Relaxed crystal structures

CaPdGe (Pnma), relaxed in r2SCAN:
{"group": "Pnma", "cell": {"a": 7.17, "b": 4.451, "c": 7.455}, "sites": [["Ca", "4c", 0.0077, 0.25, 0.1978], ["Ge", "4c", 0.1865, 0.25, 0.5856], ["Pd", "4c", 0.3097, 0.25, 0.9114]]}
